Relaxed structures: Si0.375Ge0.625/Si0.4375Ge0.5625 on Si(001)

Each layer is strained to the substrate's lattice, and an alloy is one quasirandom cell.

A superlattice of the two layers (Ge55Si41), relaxed in r2SCAN:
96
Lattice="7.682 0 0 0 7.682 0 0 0 33.8597" pbc="T T T"
Si 3.866 0.013 0.712
Si 3.85 3.831 0.663
Si 7.676 3.858 0.663
Si 7.66 7.669 0.701
Si 5.764 0.015 2.084
Ge 5.761 3.827 2.072
Ge 1.924 3.877 2.056
Ge 1.921 7.647 2.089
Ge 1.915 1.932 3.49
Si 5.767 1.9 3.464
Si 1.946 5.75 3.518
Ge 5.737 5.786 3.506
Ge 3.876 1.924 4.89
Ge 7.647 1.925 4.909
Ge 0.027 5.756 4.919
Si 3.818 5.757 4.909
Ge 3.866 3.861 6.341
Ge 3.835 7.661 6.318
Ge 0.007 0.004 6.362
Ge 7.656 3.837 6.385
Ge 1.936 0.029 7.807
Ge 1.934 3.813 7.807
Si 5.747 3.848 7.782
Ge 5.748 7.674 7.781
Si 1.951 1.919 9.233
Ge 5.729 1.949 9.203
Ge 5.732 5.732 9.211
Ge 1.948 5.765 9.239
Ge 0.022 1.922 10.629
Si 3.82 1.925 10.629
Si 3.852 5.758 10.653
Ge 7.669 5.761 10.654
Si 3.866 0.006 11.989
Si 7.655 0.004 12.041
Si 0.005 3.839 12.034
Si 3.834 3.836 11.993
Si 5.746 0.027 13.394
Ge 5.753 3.81 13.404
Ge 1.928 3.87 13.424
Ge 1.934 7.653 13.393
Ge 1.924 1.908 14.834
Si 5.754 1.89 14.803
Si 1.946 5.775 14.845
Ge 5.732 5.791 14.808
Ge 3.875 1.911 16.246
Ge 7.643 1.879 16.24
Ge 0.015 5.798 16.233
Si 3.825 5.77 16.226
Ge 7.674 3.84 17.65
Ge 3.847 3.876 17.654
Ge 3.865 7.645 17.676
Si 7.656 7.677 17.681
Ge 1.912 3.859 19.105
Ge 5.768 3.87 19.117
Si 5.786 7.65 19.076
Ge 1.891 7.664 19.085
Ge 1.919 1.914 20.546
Ge 5.765 1.876 20.506
Si 1.887 5.769 20.508
Si 5.795 5.8 20.494
Si 3.853 1.906 21.918
Si 7.672 1.888 21.933
Ge 3.845 5.774 21.862
Si 7.678 5.794 21.884
Ge 3.841 0.013 23.337
Ge 3.873 3.826 23.307
Ge 7.652 3.854 23.273
Si -0.001 7.668 23.302
Ge 1.908 3.859 24.725
Si 5.777 3.863 24.722
Si 1.886 7.659 24.696
Si 5.795 7.66 24.696
Ge 1.88 1.877 26.127
Ge 5.802 1.913 26.096
Si 1.91 5.797 26.095
Si 5.773 5.77 26.069
Ge 3.848 1.907 27.528
Ge 3.849 5.777 27.467
Ge 7.674 5.797 27.501
Si 7.673 1.889 27.557
Si 7.651 0.014 28.944
Ge 0.003 3.828 28.918
Ge 3.838 3.859 28.938
Ge 3.875 7.665 28.975
Ge 1.912 3.869 30.391
Ge 5.77 3.862 30.379
Ge 1.884 7.659 30.356
Si 5.798 7.663 30.366
Ge 1.916 1.91 31.814
Ge 5.77 1.89 31.796
Si 1.887 5.777 31.795
Si 5.798 5.791 31.757
Ge 3.856 5.78 33.144
Si 3.846 1.906 33.2
Si 7.681 1.913 33.217
Si 7.669 5.774 33.165
